Relaxed structures from a DFT study of these cases:
- tetraisopropoxohafnium adsorbed on a full inhibitor layer of acetylacetone (enol) (bound by Hacac + NH2* → C5H7O2* + NH3; 3.4 per nm²) on amorphous Si3N4 with 4.3 NH2 and 4.3 NH per nm²
- the reaction N-H* + Hf(OiPr)4 → N-Hf(OiPr)3* + iPrOH (Hf(OiPr)4 = tetraisopropoxohafnium) at a full inhibitor layer of acetylacetone (enol) (bound by Hacac + NH2* → C5H7O2* + NH3; 3.4 per nm²) on amorphous Si3N4 with 4.3 NH2 and 4.3 NH per nm²
- the reaction [C5H7O2]* + Hf(OiPr)4 → OiPr* + [C5H7O2]Hf(OiPr)3 (Hf(OiPr)4 = tetraisopropoxohafnium) at a full inhibitor layer of acetylacetone (enol) (bound by Hacac + NH2* → C5H7O2* + NH3; 3.4 per nm²) on amorphous Si3N4 with 4.3 NH2 and 4.3 NH per nm²
- tetraisopropoxohafnium adsorbed on a full inhibitor layer of acetylacetone (enol) (bound by Hacac + NH2* → C5H7O2* + NH3; 3.4 per nm²), less one molecule per cell, on amorphous Si3N4 with 4.3 NH2 and 4.3 NH per nm²
- the reaction N-H* + Hf(OiPr)4 → N-Hf(OiPr)3* + iPrOH (Hf(OiPr)4 = tetraisopropoxohafnium) at a full inhibitor layer of acetylacetone (enol) (bound by Hacac + NH2* → C5H7O2* + NH3; 3.4 per nm²), less one molecule per cell, on amorphous Si3N4 with 4.3 NH2 and 4.3 NH per nm²
- the reaction [C5H7O2]* + Hf(OiPr)4 → OiPr* + [C5H7O2]Hf(OiPr)3 (Hf(OiPr)4 = tetraisopropoxohafnium) at a full inhibitor layer of acetylacetone (enol) (bound by Hacac + NH2* → C5H7O2* + NH3; 3.4 per nm²), less one molecule per cell, on amorphous Si3N4 with 4.3 NH2 and 4.3 NH per nm²

They can include metastable forms and reference structures, such as a clean host or a free molecule. Learned potentials proposed many of the starting structures, and made any amorphous part.

A slab (C32H76HfN42O12Si31), relaxed in r2SCAN+rVV10 with the first 39 atoms held:
194
Lattice="10.7284 0 0 0.5929 10.8538 0 0 0 32.5" pbc="T T F"
H 2.188 4.547 6
H 5.754 2.33 6.18
H 10.494 4.261 6.169
H 3.997 7.335 6.398
H 6.981 8.052 6.418
H 3.483 2.948 6.589
H 6.258 10.457 6.727
H 5.228 4.859 6.786
Si 1.007 4.577 6.898
H 1.956 8.568 7.009
H 10.335 1.802 7.179
N 3.734 6.919 7.282
Si 5.192 1.868 7.478
N 3.711 2.662 7.536
N 8.811 6.255 7.483
H 2.967 10.382 7.474
N 5.474 0.144 7.553
H 8.732 0.884 7.606
H 11.187 8.916 7.608
N 0.959 6.191 7.706
Si 7.428 7.49 7.714
N 8.138 0.096 7.828
Si 4.791 5.75 7.882
Si 2.231 7.385 7.867
N 10.335 8.554 8.019
N 1.193 3.546 8.275
Si 10.277 6.88 8.401
N 3.258 10.443 8.433
Si 10.619 2.415 8.501
N 6.178 6.616 8.522
Si 6.697 0.455 8.707
N 6.376 2.136 8.839
Si 2.889 3.427 8.774
Si 9.291 9.658 8.783
Si 8.696 4.95 8.914
N 7.897 8.588 8.904
N 9.094 3.269 8.985
N 3.942 4.813 9.137
N 2.371 7.853 9.543
Si 2.264 0.797 9.613
N 0.544 1.135 9.553
Si 3.49 9.264 9.637
Si 7.495 3.026 9.838
N 9.792 5.969 9.784
N 7.276 4.739 9.897
N 3.067 2.274 10.005
N 4.988 8.638 10.02
Si 6.647 8.919 10.044
Si 6.429 6.201 10.216
N 7.114 10.531 10.345
N 9.659 10.515 10.314
Si 3.934 5.097 10.824
N 3.432 10.571 10.805
Si 10.54 0.259 10.894
Si 1.971 7.073 11.107
N 7.052 7.586 11.094
N 5.017 6.29 11.245
N 2.317 5.341 11.324
N 7.772 2.435 11.449
Si 10.029 5.757 11.445
Si 8.439 10.346 11.512
Si 3.664 2.451 11.62
N 4.656 3.791 11.601
Si 4.711 7.953 11.636
N 0.978 9.689 11.639
N 11.111 7.058 11.731
N 10.521 4.109 11.759
N 3.043 7.989 12.139
N 4.752 1.271 12.2
N 10.499 1.367 12.251
Si 9.43 2.775 12.27
Si 1.415 4.225 12.332
Si 4.397 10.7 12.258
Si 10.655 8.566 12.429
N 8.973 8.866 12.369
Si 6.448 1.726 12.529
H 5.088 4.063 12.474
N 8.739 6.037 12.536
Si 7.936 7.517 12.527
N 2.224 2.703 12.599
N 5.297 9.282 12.601
N 7.409 0.39 12.911
Si 2.161 9.343 12.87
Si 1.278 1.366 13.201
H 8.546 5.282 13.193
N 2.954 10.829 13.311
H 5.322 9.08 13.603
O 6.24 2.865 13.731
H 7.721 10.65 13.683
N 9.04 3.298 13.835
H 3.677 5.885 13.773
O 1.166 4.841 13.887
O 7.002 7.586 13.915
N 0.885 8.755 13.883
H 3.75 4.162 14.221
H 8.478 2.712 14.43
H 9.764 3.736 14.404
H 6.198 5.238 14.475
C 3.455 5.16 14.56
H 1.023 8.03 14.576
H 10.187 10.739 14.618
O 0.73 1.589 14.759
C 2.006 5.143 14.875
O 5.576 0.278 15.026
C 6.305 3.174 15.026
O 4.387 8.07 14.988
H 9.319 8.515 14.996
H 9.252 6.766 15.184
C 7.357 7.731 15.201
H 3.321 1.399 15.345
C 6.594 4.615 15.277
H 7.677 4.766 15.316
H 9.03 1.31 15.448
H 4.032 5.42 15.44
C 9.14 0.232 15.546
C 8.807 7.706 15.52
H 8.763 10.62 15.7
C 1.291 1.197 15.913
C 5.82 0.912 16.056
C 6.156 2.318 16.071
O 10.027 4.733 16.094
C 1.565 5.43 16.129
C 4.99 7.938 16.054
C 2.662 1.704 16.162
H 2.639 2.799 16.183
H 6.186 4.939 16.233
C 6.429 7.862 16.185
H 8.97 7.829 16.59
C 10.946 5.335 16.652
C 10.599 10.8 16.719
C 0.622 0.433 16.82
H 2.321 5.77 16.824
H 6.276 2.773 17.047
H 3.06 1.334 17.105
H 6.831 7.909 17.191
H 3.181 8.14 17.201
C 4.213 7.821 17.344
H 5.799 10.176 17.344
C 5.771 0.248 17.407
H 6.791 0.015 17.74
H 1.134 0.171 17.739
H 4.225 6.776 17.676
O 10.096 10.137 17.653
H 10.988 7.086 17.901
H 8.581 1.9 17.993
C 10.726 6.026 17.972
H 5.342 0.905 18.166
H 4.676 8.389 18.151
H 9.689 5.936 18.283
H 0.652 5.601 18.739
H 10.218 3.521 18.817
H 7.652 3.945 19.014
H 0.102 1.886 19.105
C 8.673 2.033 19.087
H 7.485 6.755 19.079
H 6.593 2.559 19.373
C 10.054 2.602 19.381
O 8.782 8.3 19.357
H 3.709 10.048 19.365
C 7.581 2.99 19.544
H 6.263 8.892 19.608
O 8.505 0.791 19.712
H 2.861 7.622 19.815
O 1.135 9.646 19.751
C 7.821 7.424 19.893
Hf 9.897 9.85 19.857
H 2.466 0.512 20.354
H 10.149 2.819 20.449
C 6.62 8.218 20.39
C 3.344 10.311 20.362
H 7.682 3.183 20.615
H 9.262 5.982 20.62
H 5.797 7.563 20.689
C 2.143 9.445 20.716
C 2.497 7.967 20.786
C 8.421 6.567 20.998
H 1.611 7.384 21.049
H 4.16 10.176 21.076
H 6.911 8.828 21.25
H 7.679 5.876 21.405
H 3.269 7.781 21.536
H 1.767 9.752 21.704
H 8.784 7.212 21.802
O 9.802 9.717 21.786
H 9.067 1.432 22.454
H 10.707 0.834 22.752
H 7.658 10.769 22.955
C 9.676 0.806 23.111
C 9.736 10.234 23.089
H 7.942 9.135 23.581
C 8.304 10.164 23.596
H 10.369 9.608 23.736
H 9.65 1.221 24.12
H 8.231 10.54 24.618

A slab (C32H76HfN42O12Si31), relaxed in r2SCAN+rVV10 with the first 39 atoms held:
194
Lattice="10.7284 0 0 0.5929 10.8538 0 0 0 32.5" pbc="T T F"
H 2.188 4.547 6
H 5.754 2.33 6.18
H 10.494 4.261 6.169
H 3.997 7.335 6.398
H 6.981 8.052 6.418
H 3.483 2.948 6.589
H 6.258 10.457 6.727
H 5.228 4.859 6.786
Si 1.007 4.577 6.898
H 1.956 8.568 7.009
H 10.335 1.802 7.179
N 3.734 6.919 7.282
Si 5.192 1.868 7.478
N 3.711 2.662 7.536
N 8.811 6.255 7.483
H 2.967 10.382 7.474
N 5.474 0.144 7.553
H 8.732 0.884 7.606
H 11.187 8.916 7.608
N 0.959 6.191 7.706
Si 7.428 7.49 7.714
N 8.138 0.096 7.828
Si 4.791 5.75 7.882
Si 2.231 7.385 7.867
N 10.335 8.554 8.019
N 1.193 3.546 8.275
Si 10.277 6.88 8.401
N 3.258 10.443 8.433
Si 10.619 2.415 8.501
N 6.178 6.616 8.522
Si 6.697 0.455 8.707
N 6.376 2.136 8.839
Si 2.889 3.427 8.774
Si 9.291 9.658 8.783
Si 8.696 4.95 8.914
N 7.897 8.588 8.904
N 9.094 3.269 8.985
N 3.942 4.813 9.137
N 2.371 7.853 9.543
Si 2.264 0.798 9.614
N 0.544 1.135 9.554
Si 3.49 9.264 9.637
Si 7.495 3.026 9.837
N 9.794 5.968 9.783
N 7.275 4.738 9.897
N 3.066 2.275 10.009
N 4.987 8.638 10.019
Si 6.646 8.919 10.043
Si 6.429 6.2 10.216
N 7.114 10.531 10.344
N 9.66 10.517 10.313
Si 3.933 5.097 10.825
N 3.432 10.57 10.806
Si 10.54 0.261 10.895
Si 1.972 7.073 11.107
N 7.052 7.585 11.091
N 5.017 6.29 11.245
N 2.317 5.34 11.328
N 7.771 2.432 11.447
Si 10.031 5.755 11.442
Si 8.441 10.345 11.51
Si 3.662 2.452 11.623
N 4.654 3.791 11.604
Si 4.711 7.953 11.635
N 0.98 9.689 11.635
N 11.112 7.057 11.731
N 10.521 4.105 11.754
N 3.043 7.99 12.139
N 4.751 1.271 12.2
N 10.497 1.368 12.254
Si 9.427 2.776 12.27
Si 1.412 4.225 12.335
Si 4.398 10.7 12.259
Si 10.657 8.566 12.425
N 8.976 8.863 12.362
Si 6.448 1.72 12.524
H 5.093 4.065 12.473
N 8.74 6.033 12.53
Si 7.941 7.514 12.519
N 2.223 2.705 12.607
N 5.298 9.281 12.6
N 7.411 0.386 12.909
Si 2.161 9.345 12.867
Si 1.276 1.366 13.206
H 8.549 5.278 13.188
N 2.954 10.831 13.313
H 5.323 9.078 13.603
O 6.258 2.861 13.727
H 7.725 10.646 13.681
N 9.033 3.313 13.831
H 3.63 5.927 13.791
O 1.142 4.839 13.89
O 7.017 7.584 13.911
N 0.884 8.76 13.88
H 3.728 4.2 14.215
H 8.436 2.762 14.423
H 9.751 3.753 14.404
H 6.148 5.241 14.488
C 3.42 5.189 14.569
H 1.018 8.039 14.578
H 10.2 10.649 14.689
O 0.717 1.586 14.761
C 1.971 5.148 14.884
O 5.561 0.258 14.996
C 6.234 3.169 15.022
O 4.416 8.078 14.989
H 9.34 8.548 14.985
H 9.29 6.795 15.146
C 7.386 7.744 15.191
H 9.07 1.311 15.341
C 6.536 4.606 15.285
H 7.621 4.746 15.321
H 3.294 1.347 15.382
H 3.995 5.445 15.452
C 8.839 7.726 15.499
C 9.132 0.248 15.56
H 8.736 10.68 15.72
C 1.26 1.246 15.938
C 5.739 0.9 16.035
C 5.025 7.92 16.048
C 6.013 2.318 16.059
H 2.656 2.825 16.11
O 9.978 4.757 16.09
C 1.528 5.413 16.143
C 2.641 1.732 16.169
H 6.135 4.926 16.244
C 6.464 7.879 16.178
H 9.009 7.834 16.57
C 10.916 5.294 16.68
C 9.959 0.038 16.776
H 2.286 5.741 16.842
C 0.57 0.542 16.878
H 6.066 2.781 17.035
H 3.019 1.42 17.141
H 6.866 7.94 17.181
H 3.231 8.069 17.226
C 4.256 7.715 17.329
C 5.675 0.211 17.377
H 5.485 10.307 17.355
H 4.241 6.643 17.561
H 7.218 10.55 17.564
O 10.029 10.273 17.727
H 1.074 0.325 17.812
H 8.169 1.999 17.839
C 10.735 5.86 18.067
H 0.388 6.883 18.133
H 5.507 0.905 18.2
H 8.459 3.698 18.229
H 4.743 8.193 18.179
H 9.687 5.84 18.354
C 8.265 2.712 18.659
H 7.422 6.402 18.693
H 0.588 5.268 18.782
H 10.327 2.299 19.029
H 3.617 9.855 19.068
H 7.316 2.737 19.206
H 6.457 8.625 19.308
O 8.482 8.713 19.456
C 9.381 2.28 19.595
H 2.907 7.322 19.618
O 1.127 9.285 19.636
C 7.242 6.676 19.736
C 7.267 8.188 19.919
O 9.143 0.973 20.044
H 6.278 6.26 20.041
Hf 9.997 9.897 19.95
C 3.337 10.068 20.102
H 2.418 0.256 20.156
H 8.023 6.217 20.348
H 9.704 4.239 20.467
C 2.206 9.145 20.536
C 2.624 7.685 20.609
H 4.22 9.951 20.736
C 9.513 3.213 20.79
H 1.789 7.08 20.969
H 3.47 7.546 21.288
H 10.329 2.892 21.438
H 8.588 3.2 21.372
C 6.998 8.565 21.37
H 1.883 9.451 21.543
H 7.021 9.651 21.495
H 6.019 8.199 21.689
O 10.014 9.569 21.853
H 7.765 8.134 22.017
H 9.329 1.05 23.048
C 9.96 9.758 23.237
H 0.214 0.37 23.304
C 9.89 0.288 23.59
H 8.905 9.693 23.55
H 10.347 7.674 23.652
H 1.061 8.699 23.659
C 10.735 8.653 23.939
H 9.806 0.481 24.662
H 10.661 8.752 25.024

A slab (C32H76HfN42O12Si31), relaxed in r2SCAN+rVV10 with the first 39 atoms held:
194
Lattice="10.7284 0 0 0.5929 10.8538 0 0 0 32.5" pbc="T T F"
H 2.188 4.547 6
H 5.754 2.33 6.18
H 10.494 4.261 6.169
H 3.997 7.335 6.398
H 6.981 8.052 6.418
H 3.483 2.948 6.589
H 6.258 10.457 6.727
H 5.228 4.859 6.786
Si 1.007 4.577 6.898
H 1.956 8.568 7.009
H 10.335 1.802 7.179
N 3.734 6.919 7.282
Si 5.192 1.868 7.478
N 3.711 2.662 7.536
N 8.811 6.255 7.483
H 2.967 10.382 7.474
N 5.474 0.144 7.553
H 8.732 0.884 7.606
H 11.187 8.916 7.608
N 0.959 6.191 7.706
Si 7.428 7.49 7.714
N 8.138 0.096 7.828
Si 4.791 5.75 7.882
Si 2.231 7.385 7.867
N 10.335 8.554 8.019
N 1.193 3.546 8.275
Si 10.277 6.88 8.401
N 3.258 10.443 8.433
Si 10.619 2.415 8.501
N 6.178 6.616 8.522
Si 6.697 0.455 8.707
N 6.376 2.136 8.839
Si 2.889 3.427 8.774
Si 9.291 9.658 8.783
Si 8.696 4.95 8.914
N 7.897 8.588 8.904
N 9.094 3.269 8.985
N 3.942 4.813 9.137
N 2.371 7.853 9.543
Si 2.264 0.798 9.611
N 0.543 1.132 9.552
Si 3.49 9.264 9.636
Si 7.495 3.026 9.838
N 9.793 5.968 9.787
N 7.276 4.739 9.897
N 3.07 2.272 10.002
N 4.988 8.639 10.017
Si 6.648 8.919 10.045
Si 6.429 6.201 10.216
N 7.116 10.531 10.347
N 9.661 10.507 10.318
Si 3.932 5.102 10.823
N 3.429 10.571 10.802
Si 10.543 0.251 10.894
Si 1.965 7.079 11.11
N 7.058 7.584 11.09
N 5.016 6.294 11.244
N 2.314 5.346 11.321
N 7.777 2.434 11.448
Si 10.024 5.758 11.451
Si 8.44 10.342 11.517
Si 3.67 2.454 11.613
N 4.659 3.796 11.595
Si 4.706 7.956 11.634
N 0.977 9.683 11.648
N 11.106 7.059 11.742
N 10.516 4.112 11.776
N 3.04 7.993 12.14
N 4.756 1.272 12.195
N 10.508 1.363 12.247
Si 9.435 2.766 12.276
Si 1.418 4.231 12.334
Si 4.397 10.704 12.251
Si 10.651 8.567 12.446
N 8.967 8.863 12.384
Si 6.454 1.727 12.527
H 5.092 4.064 12.469
N 8.731 6.035 12.544
Si 7.926 7.516 12.532
N 2.229 2.71 12.587
N 5.303 9.288 12.588
N 7.418 0.393 12.916
Si 2.161 9.344 12.882
Si 1.288 1.373 13.189
H 8.536 5.287 13.204
N 2.958 10.833 13.307
H 5.326 9.088 13.59
O 6.226 2.857 13.731
H 7.737 10.657 13.693
H 3.687 5.912 13.763
N 9.049 3.223 13.862
O 1.186 4.849 13.888
O 6.964 7.578 13.903
N 0.882 8.764 13.898
H 3.778 4.191 14.213
H 9.759 3.701 14.415
H 8.587 2.549 14.454
H 6.228 5.224 14.456
C 3.475 5.187 14.553
H 1.016 8.05 14.603
H 9.532 0.199 14.654
O 0.778 1.622 14.757
C 2.027 5.154 14.873
O 4.32 8.115 14.927
C 6.347 3.168 15.019
H 9.269 8.416 15.038
O 5.625 0.261 15.061
H 3.413 1.574 15.25
H 9.152 6.671 15.239
C 7.282 7.69 15.202
C 6.629 4.61 15.261
H 7.711 4.758 15.3
H 4.055 5.452 15.43
C 8.722 7.624 15.557
C 9.225 0.211 15.697
H 8.914 10.478 15.842
C 1.416 1.194 15.858
H 9.026 1.252 15.968
C 4.9 8.009 16.009
C 5.93 0.9 16.072
C 2.755 1.786 16.097
C 6.249 2.31 16.068
O 10.059 4.694 16.063
C 1.588 5.415 16.134
H 2.654 2.872 16.183
H 6.218 4.939 16.214
C 6.329 7.836 16.163
H 8.87 7.757 16.628
C 10.873 10.557 16.616
C 0.853 0.296 16.709
C 10.974 5.269 16.656
H 2.343 5.748 16.835
H 3.205 1.392 17.006
H 6.415 2.764 17.038
H 3.044 8.175 17.083
H 6.711 7.851 17.178
C 4.108 8.072 17.292
H 6.371 10.044 17.346
C 5.971 0.254 17.43
O 10.571 9.629 17.403
H 2.031 10.824 17.562
H 6.947 0.419 17.901
H 10.764 6.969 17.935
H 4.292 7.184 17.906
H 4.436 8.926 17.891
H 9.262 2.558 17.975
C 10.736 5.877 18.011
H 5.232 0.718 18.09
H 9.759 5.58 18.386
H 0.791 5.593 18.718
O 8.921 0.822 18.997
C 9.174 2.207 19.017
H 7.67 6.74 19.097
H 0.587 2.001 19.215
H 7.068 2.653 19.208
O 8.857 8.387 19.2
H 6.269 8.767 19.5
H 8.133 4.023 19.579
Hf 10.089 9.888 19.589
C 10.488 2.492 19.732
C 8.013 2.94 19.673
H 3.882 10.142 19.676
H 10.69 3.563 19.777
C 7.984 7.494 19.842
O 1.293 9.592 19.817
H 3.14 7.705 20.087
C 6.742 8.232 20.326
H 2.454 0.594 20.536
H 9.566 6.242 20.624
C 3.392 10.415 20.615
H 7.956 2.688 20.733
H 10.44 2.105 20.754
H 6.009 7.546 20.758
C 2.216 9.483 20.874
C 8.68 6.768 20.985
C 2.661 8.035 21.013
H 7.022 8.967 21.085
H 1.798 7.393 21.202
H 4.131 10.354 21.417
H 8.014 6.038 21.453
O 9.714 10.033 21.478
H 8.998 7.489 21.742
H 3.37 7.915 21.835
H 1.728 9.79 21.811
H 7.075 0.694 22.144
H 8.546 1.477 22.743
C 9.213 10.179 22.776
C 7.863 0.638 22.898
H 8.508 9.354 22.968
H 10.465 0.041 23.626
H 10.874 9.134 23.677
C 10.345 10.082 23.787
H 7.41 0.738 23.886
H 9.963 10.152 24.807

A slab (C27H71HfN43O10Si31), relaxed in r2SCAN+rVV10 with the first 39 atoms held:
183
Lattice="10.7284 0 0 0.5929 10.8538 0 0 0 32.5" pbc="T T F"
H 2.188 4.547 6
H 5.754 2.33 6.18
H 10.494 4.261 6.169
H 3.997 7.335 6.398
H 6.981 8.052 6.418
H 3.483 2.948 6.589
H 6.258 10.457 6.727
H 5.228 4.859 6.786
Si 1.007 4.577 6.898
H 1.956 8.568 7.009
H 10.335 1.802 7.179
N 3.734 6.919 7.282
Si 5.192 1.868 7.478
N 3.711 2.662 7.536
N 8.811 6.255 7.483
H 2.967 10.382 7.474
N 5.474 0.144 7.553
H 8.732 0.884 7.606
H 11.187 8.916 7.608
N 0.959 6.191 7.706
Si 7.428 7.49 7.714
N 8.138 0.096 7.828
Si 4.791 5.75 7.882
Si 2.231 7.385 7.867
N 10.335 8.554 8.019
N 1.193 3.546 8.275
Si 10.277 6.88 8.401
N 3.258 10.443 8.433
Si 10.619 2.415 8.501
N 6.178 6.616 8.522
Si 6.697 0.455 8.707
N 6.376 2.136 8.839
Si 2.889 3.427 8.774
Si 9.291 9.658 8.783
Si 8.696 4.95 8.914
N 7.897 8.588 8.904
N 9.094 3.269 8.985
N 3.942 4.813 9.137
N 2.371 7.853 9.543
N 0.549 1.138 9.546
Si 2.268 0.797 9.614
Si 3.491 9.26 9.63
Si 7.498 3.025 9.844
N 9.78 5.977 9.791
N 7.275 4.739 9.893
N 3.066 2.272 10.012
N 4.985 8.625 10.004
Si 6.642 8.923 10.037
Si 6.426 6.197 10.217
N 7.106 10.534 10.336
N 9.65 10.543 10.297
Si 3.937 5.087 10.83
N 3.433 10.561 10.803
Si 10.534 0.268 10.876
Si 1.972 7.071 11.104
N 7.035 7.592 11.103
N 2.317 5.342 11.315
N 5.017 6.283 11.25
Si 10.017 5.767 11.45
N 7.792 2.455 11.46
Si 8.436 10.361 11.498
Si 3.66 2.448 11.634
N 4.643 3.787 11.612
Si 4.724 7.947 11.625
N 0.98 9.687 11.591
N 0.388 7.055 11.74
N 10.505 4.125 11.795
N 3.05 7.993 12.137
N 4.74 1.266 12.24
N 10.497 1.363 12.239
Si 9.43 2.771 12.29
Si 1.418 4.238 12.334
N 8.986 8.876 12.308
Si 4.385 10.706 12.257
Si 10.653 8.579 12.402
H 5.127 3.983 12.487
N 8.703 6.035 12.536
Si 7.953 7.544 12.517
Si 6.463 1.756 12.557
N 2.212 2.714 12.611
N 5.264 9.281 12.594
Si 2.149 9.362 12.829
N 7.392 0.372 12.896
Si 1.264 1.37 13.193
N 2.939 10.836 13.304
H 8.908 5.633 13.448
H 5.794 9.291 13.46
H 7.774 10.643 13.701
N 6.212 2.861 13.843
H 3.662 6.098 13.815
N 9.077 3.128 13.932
O 1.195 4.909 13.86
N 0.876 8.79 13.853
O 7.172 7.849 13.954
H 7.086 3.245 14.199
H 6.248 5.373 14.15
H 9.659 3.837 14.37
H 3.773 4.439 14.405
H 9.05 2.319 14.539
H 0.995 8.066 14.549
H 5.633 2.498 14.591
O 0.678 1.571 14.738
C 3.403 5.439 14.651
C 1.927 5.44 14.824
C 6.596 7.283 15.012
H 10.386 10.656 15.003
C 6.636 5.807 15.074
H 7.676 5.49 15.179
O 6.339 10.249 15.158
O 9.784 5.709 15.326
H 3.307 1.395 15.372
H 3.897 5.804 15.547
H 8.453 0.775 15.654
H 2.692 3.008 15.751
C 1.258 1.455 15.939
H 6.076 5.423 15.924
C 1.33 6.005 15.912
C 9.784 10.853 15.884
C 6.034 8.045 15.993
C 2.655 1.957 16.05
C 10.632 6.178 16.092
C 5.959 9.491 16.057
H 9.203 9.968 16.153
H 7.925 3.656 16.32
H 1.982 6.418 16.672
H 5.625 7.501 16.834
C 0.578 0.982 17.017
C 9.979 0.429 17.084
H 3.029 1.863 17.067
H 5.443 3.251 17.145
H 4.241 10.098 17.148
H 9.135 7.214 17.218
H 9.245 3.06 17.337
C 8.225 3.453 17.349
C 10.202 7.007 17.274
H 10.76 7.946 17.32
C 5.327 10.066 17.298
H 7.221 1.557 17.414
H 5.088 0.231 17.452
H 8.24 4.401 17.897
H 1.054 1.089 17.985
C 7.275 2.476 18.027
C 5.868 3.052 18.136
O 9.443 0.265 18.199
H 10.416 6.47 18.204
H 5.522 9.463 18.183
H 5.212 2.356 18.664
H 5.888 3.986 18.704
H 7.96 9.456 18.81
H 0.523 4.343 18.902
H 2.602 2.961 19.047
O 7.747 2.155 19.298
H 7.816 7.76 19.325
H 10.135 8.653 19.623
C 7.999 8.782 19.669
O 0.282 1.904 19.903
C 0.427 4.296 19.992
C 2.472 2.844 20.127
H 10.095 4.371 20.246
Hf 9.182 1.227 20.27
H 2.851 1.863 20.418
H 0.949 5.15 20.432
C 9.353 8.899 20.36
H 7.207 9.06 20.369
C 0.999 2.972 20.483
H 3.07 3.609 20.626
O 9.554 10.21 20.809
H 9.351 6.897 21.196
H 7.731 4.392 21.277
C 9.472 7.931 21.528
H 0.893 2.927 21.577
O 8.959 2.148 21.945
H 10.449 8.032 22.003
H 6.579 3.368 22.135
C 7.464 3.997 22.259
H 8.705 8.148 22.274
C 8.608 3.175 22.835
H 7.215 4.831 22.918
H 9.483 3.832 22.959
H 7.398 1.908 24.082
C 8.257 2.574 24.185
H 9.095 1.993 24.57
H 8.011 3.355 24.908

A slab (C27H71HfN43O10Si31), relaxed in r2SCAN+rVV10 with the first 39 atoms held:
183
Lattice="10.7284 0 0 0.5929 10.8538 0 0 0 32.5" pbc="T T F"
H 2.188 4.547 6
H 5.754 2.33 6.18
H 10.494 4.261 6.169
H 3.997 7.335 6.398
H 6.981 8.052 6.418
H 3.483 2.948 6.589
H 6.258 10.457 6.727
H 5.228 4.859 6.786
Si 1.007 4.577 6.898
H 1.956 8.568 7.009
H 10.335 1.802 7.179
N 3.734 6.919 7.282
Si 5.192 1.868 7.478
N 3.711 2.662 7.536
N 8.811 6.255 7.483
H 2.967 10.382 7.474
N 5.474 0.144 7.553
H 8.732 0.884 7.606
H 11.187 8.916 7.608
N 0.959 6.191 7.706
Si 7.428 7.49 7.714
N 8.138 0.096 7.828
Si 4.791 5.75 7.882
Si 2.231 7.385 7.867
N 10.335 8.554 8.019
N 1.193 3.546 8.275
Si 10.277 6.88 8.401
N 3.258 10.443 8.433
Si 10.619 2.415 8.501
N 6.178 6.616 8.522
Si 6.697 0.455 8.707
N 6.376 2.136 8.839
Si 2.889 3.427 8.774
Si 9.291 9.658 8.783
Si 8.696 4.95 8.914
N 7.897 8.588 8.904
N 9.094 3.269 8.985
N 3.942 4.813 9.137
N 2.371 7.853 9.543
N 0.55 1.138 9.546
Si 2.268 0.797 9.613
Si 3.491 9.26 9.631
Si 7.498 3.025 9.844
N 9.78 5.978 9.791
N 7.274 4.739 9.893
N 3.067 2.272 10.011
N 4.985 8.624 10.004
Si 6.642 8.923 10.037
Si 6.426 6.197 10.217
N 7.106 10.534 10.335
N 9.65 10.544 10.296
Si 3.937 5.087 10.83
N 3.434 10.561 10.803
Si 10.534 0.268 10.876
Si 1.973 7.071 11.104
N 7.034 7.592 11.103
N 2.317 5.342 11.315
N 5.017 6.283 11.25
Si 10.017 5.766 11.449
N 7.791 2.455 11.46
Si 8.436 10.361 11.497
Si 3.661 2.448 11.633
N 4.644 3.787 11.612
Si 4.725 7.947 11.625
N 0.98 9.686 11.589
N 0.388 7.054 11.74
N 10.504 4.125 11.794
N 3.05 7.993 12.137
N 4.74 1.266 12.24
N 10.496 1.363 12.239
Si 9.43 2.771 12.29
Si 1.418 4.238 12.333
N 8.986 8.876 12.306
Si 4.385 10.707 12.257
Si 10.654 8.58 12.401
H 5.128 3.982 12.487
N 8.701 6.035 12.535
Si 7.953 7.544 12.517
Si 6.463 1.755 12.558
N 2.213 2.714 12.608
N 5.265 9.282 12.594
Si 2.149 9.362 12.828
N 7.392 0.371 12.895
Si 1.265 1.371 13.192
N 2.939 10.836 13.303
H 8.906 5.632 13.446
H 5.794 9.292 13.46
H 7.775 10.643 13.701
N 6.214 2.86 13.845
H 3.667 6.103 13.826
N 9.078 3.128 13.933
O 1.193 4.906 13.859
N 0.875 8.792 13.852
O 7.173 7.851 13.954
H 6.254 5.375 14.147
H 7.088 3.244 14.2
H 9.66 3.837 14.371
H 3.765 4.434 14.389
H 9.05 2.319 14.539
H 0.996 8.068 14.549
H 5.633 2.498 14.592
O 0.682 1.579 14.736
C 3.402 5.432 14.65
C 1.927 5.439 14.822
C 6.595 7.285 15.011
H 10.364 10.705 14.987
C 6.636 5.809 15.073
H 7.677 5.493 15.183
O 6.331 10.252 15.16
O 9.785 5.717 15.318
H 3.31 1.386 15.362
H 3.897 5.78 15.553
H 8.416 0.785 15.673
H 2.704 2.998 15.761
C 9.177 0.025 15.878
C 1.263 1.453 15.936
H 6.073 5.424 15.919
C 1.33 6.014 15.905
C 2.663 1.944 16.048
C 6.028 8.046 15.99
C 10.632 6.197 16.077
C 5.948 9.492 16.056
H 9.214 9.976 16.143
H 7.899 3.636 16.322
H 1.983 6.434 16.66
H 5.616 7.499 16.829
C 0.578 0.983 17.012
C 9.967 0.456 17.077
H 3.04 1.837 17.062
H 5.42 3.254 17.15
C 10.204 7.054 17.238
H 9.14 7.272 17.171
H 4.219 10.056 17.154
H 9.219 3.054 17.35
H 10.773 7.987 17.272
C 5.306 10.061 17.295
H 5.036 0.237 17.438
C 8.2 3.453 17.354
H 7.189 1.563 17.458
H 8.221 4.41 17.884
H 1.055 1.082 17.98
C 7.246 2.493 18.052
C 5.842 3.078 18.146
O 9.422 0.312 18.189
H 10.404 6.531 18.178
H 5.526 9.471 18.185
H 5.182 2.4 18.689
H 5.867 4.026 18.69
H 7.978 9.474 18.759
H 2.473 3.139 18.885
H 0.339 4.435 18.973
O 7.715 2.194 19.332
H 7.839 7.777 19.277
H 10.158 8.69 19.578
C 8.019 8.801 19.618
O 0.254 1.973 19.892
C 2.437 2.949 19.962
C 0.364 4.362 20.066
H 2.849 1.956 20.157
Hf 9.172 1.266 20.274
C 9.371 8.925 20.312
H 7.224 9.078 20.317
H 10.067 4.418 20.44
C 0.999 3.032 20.451
H 3.07 3.688 20.459
H 0.928 5.208 20.467
O 9.56 10.236 20.763
H 9.395 6.923 21.146
H 0.989 2.942 21.548
C 9.494 7.959 21.479
O 8.958 2.084 22.003
H 10.462 8.077 21.968
H 8.713 8.163 22.216
H 6.563 2.67 22.89
H 6.855 0.949 23.197
C 8.61 2.18 23.36
C 7.113 1.963 23.514
H 8.858 3.196 23.7
H 9.194 0.164 23.823
H 10.486 1.356 24.039
C 9.417 1.177 24.169
H 6.799 2.095 24.552
H 9.18 1.247 25.232
